Relaxed crystal structures

Sr2YMnO5 (P-42m), relaxed in r2SCAN+U:
{"group": "P-42m", "cell": {"a": 5.672, "c": 4.316}, "sites": [["Sr", "2e", 0.5, 0, 0], ["Y", "1b", 0.5, 0.5, 0.5], ["Mn", "1c", 0, 0, 0.5], ["O", "1d", 0.5, 0.5, 0], ["O", "4n", 0.2235, 0.2235, 0.3787]]}

Sr2YMnO5 (Pnma), relaxed in r2SCAN+U:
{"group": "Pnma", "cell": {"a": 11.941, "b": 5.765, "c": 7.27}, "sites": [["Sr", "4c", 0.9034, 0.25, 0.9134], ["Sr", "4c", 0.3012, 0.25, 0.1075], ["Y", "4c", 0.0783, 0.25, 0.3726], ["Mn", "4c", 0.6533, 0.25, 0.7089], ["O", "8d", 0.4471, -0.0308, 0.1756], ["O", "8d", 0.2287, 0.5162, 0.3331], ["O", "4c", 0.0888, 0.25, 0.0578]]}

Sr2YMnO5 (P4/nmm), relaxed in r2SCAN+U:
{"group": "P4/nmm", "origin": 2, "cell": {"a": 3.775, "c": 17.759}, "sites": [["Y", "2c", 0.25, 0.25, 0.934], ["Mn", "2c", 0.25, 0.25, 0.1781], ["Sr", "2c", 0.25, 0.25, 0.7177], ["Sr", "2c", 0.25, 0.25, 0.4296], ["O", "2a", 0.75, 0.25, 0], ["O", "4f", 0.75, 0.25, 0.1626], ["O", "2c", 0.25, 0.25, 0.2924], ["O", "2c", 0.25, 0.25, 0.5734]]}

Sr2YMnO5 (P21/m), relaxed in r2SCAN+U:
{"group": "P2_1/m", "cell": {"a": 7.638, "b": 3.755, "c": 35.809, "beta": 89.56}, "sites": [["Y", "2e", 0.8825, 0.25, 0.0334], ["Y", "2e", 0.3667, 0.25, 0.0307], ["Y", "2e", 0.1636, 0.75, 0.1078], ["Y", "2e", 0.6309, 0.75, 0.1111], ["Mn", "2e", 0.8889, 0.25, 0.1616], ["Mn", "2e", 0.3866, 0.25, 0.1654], ["Mn", "2e", 0.1382, 0.75, 0.3411], ["Mn", "2e", 0.623, 0.75, 0.3409], ["Sr", "2e", 0.1311, 0.75, 0.2159], ["Sr", "2e", 0.6397, 0.75, 0.2162], ["Sr", "2e", 0.8833, 0.25, 0.2919], ["Sr", "2e", 0.3817, 0.25, 0.2875], ["Sr", "2e", 0.879, 0.25, 0.3905], ["Sr", "2e", 0.3785, 0.25, 0.3957], ["Sr", "2e", 0.1251, 0.75, 0.465], ["Sr", "2e", 0.6275, 0.75, 0.4647], ["O", "2e", 0.1229, 0.25, 0.9947], ["O", "2e", 0.6274, 0.25, 0.0045], ["O", "2e", 0.1142, 0.25, 0.0764], ["O", "2e", 0.7345, 0.25, 0.0884], ["O", "2e", 0.4043, 0.75, 0.0751], ["O", "2e", 0.1406, 0.25, 0.1571], ["O", "2e", 0.6348, 0.25, 0.1622], ["O", "2e", 0.3886, 0.75, 0.1538], ["O", "2e", 0.8915, 0.75, 0.1509], ["O", "2e", 0.8894, 0.25, 0.2211], ["O", "2e", 0.3788, 0.25, 0.2205], ["O", "2e", 0.1476, 0.75, 0.2861], ["O", "2e", 0.6176, 0.75, 0.2858], ["O", "2e", 0.8806, 0.75, 0.3414], ["O", "2e", 0.1671, 0.25, 0.3414], ["O", "2e", 0.5938, 0.25, 0.3412], ["O", "2e", 0.1454, 0.75, 0.3959], ["O", "2e", 0.6113, 0.75, 0.3956], ["O", "2e", 0.8775, 0.25, 0.4634], ["O", "2e", 0.3745, 0.25, 0.4659]]}

Sr2YMnO5 (P-421m), relaxed in r2SCAN+U:
{"group": "P-42_1m", "cell": {"a": 5.333, "c": 17.713}, "sites": [["Sr", "4e", 0.2469, 0.7469, 0.2168], ["Sr", "4e", 0.2481, 0.7481, 0.9291], ["Y", "4e", 0.2282, 0.7282, 0.4252], ["Mn", "4e", 0.2456, 0.7456, 0.6738], ["O", "2c", 0, 0.5, 0.3239], ["O", "2c", 0, 0.5, 0.6446], ["O", "4d", 0, 0, 0.3405], ["O", "4e", 0.2342, 0.7342, 0.7909], ["O", "4e", 0.2446, 0.7446, 0.0732], ["O", "4e", 0.3053, 0.8053, 0.5439]]}

Sr2YMnO5 (Pmma), relaxed in r2SCAN+U:
{"group": "Pmma", "cell": {"a": 7.409, "b": 3.678, "c": 9.2}, "sites": [["Mn", "2a", 0, 0, 0], ["Y", "2f", 0.25, 0.5, 0.2176], ["Sr", "2f", 0.25, 0.5, 0.7976], ["Sr", "2c", 0, 0, 0.5], ["O", "2b", 0, 0.5, 0], ["O", "2e", 0.25, 0, 0.9786], ["O", "4i", 0.0401, 0, 0.2418], ["O", "2f", 0.25, 0.5, 0.4742]]}

Sr2YMnO5 (Cmcm), relaxed in r2SCAN+U:
{"group": "Cmcm", "cell": {"a": 3.683, "b": 6.357, "c": 23.215}, "sites": [["Sr", "8f", 0, 0.3359, 0.1333], ["Y", "4a", 0, 0, 0], ["Mn", "4c", 0, 0.9805, 0.25], ["O", "4c", 0, 0.3694, 0.25], ["O", "8f", 0, 0.0017, 0.1694], ["O", "8f", 0, 0.3333, 0.5462]]}

Sr2YMnO5 (P21/m), relaxed in r2SCAN+U:
{"group": "P2_1/m", "cell": {"a": 5.894, "b": 3.681, "c": 11.768, "beta": 96.39}, "sites": [["Mn", "2e", 0.7728, 0.75, 0.7518], ["Sr", "2e", 0.2909, 0.25, 0.739], ["Y", "2e", 0.7419, 0.25, 0.9613], ["Sr", "2e", 0.7613, 0.25, 0.542], ["O", "2e", 0.7435, 0.25, 0.7644], ["O", "2e", 0.9579, 0.75, 0.904], ["O", "2e", 0.4831, 0.75, 0.8993], ["O", "2e", 0.5296, 0.75, 0.6263], ["O", "2e", 0.0282, 0.75, 0.6326]]}

Sr2YMnO5 (P4/nmm), relaxed in r2SCAN+U:
{"group": "P4/nmm", "origin": 2, "cell": {"a": 3.775, "c": 35.487}, "sites": [["Mn", "2c", 0.25, 0.25, 0.089], ["Mn", "2c", 0.25, 0.25, 0.7327], ["Y", "2c", 0.25, 0.25, 0.8547], ["Y", "2c", 0.25, 0.25, 0.2113], ["Sr", "2c", 0.25, 0.25, 0.9623], ["Sr", "2c", 0.25, 0.25, 0.3196], ["Sr", "2c", 0.25, 0.25, 0.6068], ["Sr", "2c", 0.25, 0.25, 0.4642], ["O", "2c", 0.25, 0.25, 0.0316], ["O", "4f", 0.75, 0.25, 0.0969], ["O", "4f", 0.75, 0.25, 0.1783], ["O", "4f", 0.75, 0.25, 0.2596], ["O", "2c", 0.25, 0.25, 0.6755], ["O", "2c", 0.25, 0.25, 0.392], ["O", "2c", 0.25, 0.25, 0.5354]]}

Sr2YCrO5 (P4/nmm), relaxed in r2SCAN+U:
{"group": "P4/nmm", "origin": 2, "cell": {"a": 3.827, "c": 17.4}, "sites": [["Y", "2c", 0.25, 0.25, 0.9331], ["Cr", "2c", 0.25, 0.25, 0.1819], ["Sr", "2c", 0.25, 0.25, 0.7227], ["Sr", "2c", 0.25, 0.25, 0.4291], ["O", "2a", 0.75, 0.25, 0], ["O", "4f", 0.75, 0.25, 0.1645], ["O", "2c", 0.25, 0.25, 0.2902], ["O", "2c", 0.25, 0.25, 0.574]]}

Sr2YCrO5 (P-421m), relaxed in r2SCAN+U:
{"group": "P-42_1m", "cell": {"a": 5.396, "c": 17.145}, "sites": [["Sr", "4e", 0.25, 0.75, 0.2217], ["Sr", "4e", 0.249, 0.749, 0.927], ["Y", "4e", 0.2298, 0.7298, 0.4235], ["Cr", "4e", 0.2478, 0.7478, 0.6695], ["O", "2c", 0, 0.5, 0.3246], ["O", "2c", 0, 0.5, 0.644], ["O", "4d", 0, 0, 0.3408], ["O", "4e", 0.23, 0.73, 0.7846], ["O", "4e", 0.2437, 0.7437, 0.0743], ["O", "4e", 0.2999, 0.7999, 0.5474]]}

Sr2YMnO5 (C2/m), relaxed in r2SCAN+U:
{"group": "C2/m", "cell": {"a": 17.569, "b": 3.737, "c": 13.133, "beta": 117.41}, "sites": [["Sr", "4i", 0.0753, 0, 0.7277], ["Sr", "4i", 0.159, 0, 0.523], ["Sr", "4i", 0.3842, 0, 0.7369], ["Y", "2a", 0, 0, 0], ["Y", "4i", 0.3225, 0, 0.9724], ["Mn", "2d", 0, 0.5, 0.5], ["Mn", "4i", 0.2545, 0, 0.2533], ["O", "2c", 0, 0, 0.5], ["O", "4i", 0.1363, 0, 0.1269], ["O", "4i", 0.1826, 0, 0.9381], ["O", "4i", 0.213, 0, 0.3779], ["O", "4i", 0.2451, 0, 0.7698], ["O", "4i", 0.3715, 0, 0.3531], ["O", "4i", 0.4533, 0, 0.6125], ["O", "4i", 0.4711, 0, 0.0876]]}

Sr2YGaO5 (P4/nmm), no spin, relaxed in r2SCAN+U:
{"group": "P4/nmm", "origin": 2, "cell": {"a": 3.796, "c": 35.175}, "sites": [["Ga", "2c", 0.25, 0.25, 0.0849], ["Ga", "2c", 0.25, 0.25, 0.7297], ["Y", "2c", 0.25, 0.25, 0.8554], ["Y", "2c", 0.25, 0.25, 0.211], ["Sr", "2c", 0.25, 0.25, 0.961], ["Sr", "2c", 0.25, 0.25, 0.3174], ["Sr", "2c", 0.25, 0.25, 0.6073], ["Sr", "2c", 0.25, 0.25, 0.4639], ["O", "2c", 0.25, 0.25, 0.0313], ["O", "4f", 0.75, 0.25, 0.0959], ["O", "4f", 0.75, 0.25, 0.1778], ["O", "4f", 0.75, 0.25, 0.2596], ["O", "2c", 0.25, 0.25, 0.6762], ["O", "2c", 0.25, 0.25, 0.3914], ["O", "2c", 0.25, 0.25, 0.5356]]}

Sr2YGaO5 (C2/m), no spin, relaxed in r2SCAN+U:
{"group": "C2/m", "cell": {"a": 17.567, "b": 3.738, "c": 13.211, "beta": 118.11}, "sites": [["Sr", "4i", 0.0763, 0, 0.7267], ["Sr", "4i", 0.1527, 0, 0.5152], ["Sr", "4i", 0.3867, 0, 0.7415], ["Y", "2a", 0, 0, 0], ["Y", "4i", 0.321, 0, 0.9696], ["Ga", "2d", 0, 0.5, 0.5], ["Ga", "4i", 0.2551, 0, 0.2674], ["O", "2c", 0, 0, 0.5], ["O", "4i", 0.1378, 0, 0.1297], ["O", "4i", 0.1821, 0, 0.9394], ["O", "4i", 0.2156, 0, 0.3776], ["O", "4i", 0.2423, 0, 0.7686], ["O", "4i", 0.3768, 0, 0.3606], ["O", "4i", 0.4515, 0, 0.6162], ["O", "4i", 0.4709, 0, 0.0852]]}
